Relaxed surfaces of SbBiO4 (C2/c)

Miller indices refer to the conventional cell with roughly a = 12.0 Å, b = 4.9 Å, c = 5.5 Å, beta = 105.4°. A slab's termination, or an adsorbate's site, needn't be the most stable one. Unless it was free, the lattice is the bulk crystal's, which may come from another functional.

A (100) slab (4 Bi, 16 O and 4 Sb atoms), relaxed in r2SCAN:
24
Lattice="4.9169 0 0 0 5.5065 0 0 0 26.1059" pbc="T T F"
Bi 1.047 1.485 7.868
O 1.884 5.082 8.315
O 2.902 2.228 8.417
O 4.747 0.51 9.482
O 0.322 3.05 9.494
Sb 1.282 4.719 10.112
Sb 3.64 2.035 10.195
O 2.247 0.802 10.912
O 2.728 3.623 10.906
O 0.44 4.452 11.873
O 4.419 1.741 11.981
Bi 3.758 5.328 13.001
Bi 1.159 2.572 13.105
O 0.498 0.653 14.125
O 4.476 3.448 14.233
O 2.67 1.592 15.194
O 2.189 4.277 15.2
Sb 1.277 0.358 15.91
Sb 3.635 3.181 15.994
O 0.17 1.883 16.624
O 4.595 4.85 16.612
O 2.015 0.166 17.689
O 3.033 2.818 17.791
Bi 3.87 0.908 18.238

A (100) slab with OH added as an adsorbate (8 Bi, 1 H, 33 O and 8 Sb atoms, net moment 1 μB), relaxed in r2SCAN with the first 26 atoms held:
50
Lattice="4.9169 5.5065 0 -4.9169 5.5065 0 0 0 26.1059" pbc="T T F"
Bi 1.047 1.485 6.618
Bi 1.047 6.992 6.618
O -3.033 5.082 7.065
O 1.884 5.082 7.065
O -2.015 7.734 7.167
O 2.902 7.734 7.167
O -0.17 0.51 8.232
O 0.322 3.05 8.244
O -0.17 6.016 8.232
O 0.322 8.557 8.244
Sb -1.277 2.035 8.945
Sb -3.635 4.719 8.862
Sb 1.282 4.719 8.862
Sb -1.277 7.541 8.945
O -2.189 3.623 9.656
O 2.728 3.623 9.656
O -2.67 6.308 9.662
O 2.247 6.308 9.662
O 0.44 4.452 10.623
O 0.44 9.959 10.623
O -0.498 1.741 10.731
O -0.498 7.247 10.731
Bi -1.159 5.328 11.751
Bi 3.758 5.328 11.751
Bi 1.159 2.572 11.855
Bi 1.159 8.078 11.855
O 0.496 0.667 12.878
O 0.43 6.207 12.933
O -0.427 3.436 12.98
O -0.42 8.999 12.98
O -2.311 7.229 13.939
O -2.637 4.359 13.964
O 2.258 4.463 14.011
O 2.569 7.217 13.997
Sb -3.592 5.903 14.635
Sb -1.267 8.755 14.741
Sb -1.241 3.196 14.766
Sb 1.162 5.96 14.762
O 0.193 1.889 15.398
O -0.226 10.369 15.379
O -0.217 4.722 15.473
O 0.017 7.438 15.473
O -2.914 5.722 16.442
O 2.858 3.225 16.517
O 2.102 6.038 16.515
O -1.885 2.706 16.615
Bi -0.726 0.851 17.084
Bi -1.711 6.974 17.543
H 1.222 2.959 18.173
O 1.318 2.042 18.467

A (100) slab (8 Bi, 32 O and 8 Sb atoms), relaxed in r2SCAN with the first 26 atoms held:
48
Lattice="4.9169 5.5065 0 -4.9169 5.5065 0 0 0 26.1059" pbc="T T F"
Bi 1.047 1.485 6.618
Bi 1.047 6.992 6.618
O -3.033 5.082 7.065
O 1.884 5.082 7.065
O -2.015 7.734 7.167
O 2.902 7.734 7.167
O -0.17 0.51 8.232
O 0.322 3.05 8.244
O -0.17 6.016 8.232
O 0.322 8.557 8.244
Sb -1.277 2.035 8.945
Sb -3.635 4.719 8.862
Sb 1.282 4.719 8.862
Sb -1.277 7.541 8.945
O -2.189 3.623 9.656
O 2.728 3.623 9.656
O -2.67 6.308 9.662
O 2.247 6.308 9.662
O 0.44 4.452 10.623
O 0.44 9.959 10.623
O -0.498 1.741 10.731
O -0.498 7.247 10.731
Bi -1.159 5.328 11.751
Bi 3.758 5.328 11.751
Bi 1.159 2.572 11.855
Bi 1.159 8.078 11.855
O 0.498 0.657 12.874
O 0.498 6.163 12.874
O -0.439 3.451 12.984
O -0.438 8.958 12.985
O -2.249 7.109 13.947
O 2.668 7.109 13.946
O -2.727 4.285 13.952
O 2.19 4.285 13.953
Sb -1.281 3.19 14.746
Sb -3.639 5.873 14.662
Sb 1.278 5.873 14.661
Sb -1.28 8.697 14.747
O 0.168 1.89 15.375
O -0.319 4.856 15.364
O 0.168 7.396 15.375
O -0.318 10.363 15.365
O -2.899 5.683 16.439
O 2.018 5.681 16.439
O -1.884 2.829 16.544
O -1.882 8.335 16.545
Bi -1.045 6.425 16.991
Bi 3.871 6.426 16.991

A (100) slab (8 Bi, 32 O and 8 Sb atoms), relaxed in HSE06+D4 with the first 26 atoms held:
48
Lattice="4.9169 5.5065 0 -4.9169 5.5065 0 0 0 26.1059" pbc="T T F"
Bi 1.047 1.485 6.618
Bi 1.047 6.992 6.618
O -3.033 5.082 7.065
O 1.884 5.082 7.065
O -2.015 7.734 7.167
O 2.902 7.734 7.167
O -0.17 0.51 8.232
O 0.322 3.05 8.244
O -0.17 6.016 8.232
O 0.322 8.557 8.244
Sb -1.277 2.035 8.945
Sb -3.635 4.719 8.862
Sb 1.282 4.719 8.862
Sb -1.277 7.541 8.945
O -2.189 3.623 9.656
O 2.728 3.623 9.656
O -2.67 6.308 9.662
O 2.247 6.308 9.662
O 0.44 4.452 10.623
O 0.44 9.959 10.623
O -0.498 1.741 10.731
O -0.498 7.247 10.731
Bi -1.159 5.328 11.751
Bi 3.758 5.328 11.751
Bi 1.159 2.572 11.855
Bi 1.159 8.078 11.855
O 0.497 0.656 12.85
O 0.497 6.163 12.85
O -0.435 3.45 12.963
O -0.435 8.957 12.963
O -2.715 4.294 13.92
O 2.202 4.294 13.92
O -2.265 7.12 13.915
O 2.652 7.12 13.915
Sb -3.641 5.869 14.618
Sb 1.276 5.869 14.618
Sb -1.282 3.189 14.705
Sb -1.282 8.696 14.705
O 0.149 1.872 15.317
O -0.309 4.846 15.317
O 0.149 7.378 15.317
O -0.309 10.352 15.317
O -2.889 5.695 16.378
O 2.028 5.695 16.378
O -1.871 2.824 16.492
O -1.871 8.331 16.492
Bi -1.043 6.426 16.921
Bi 3.874 6.426 16.921
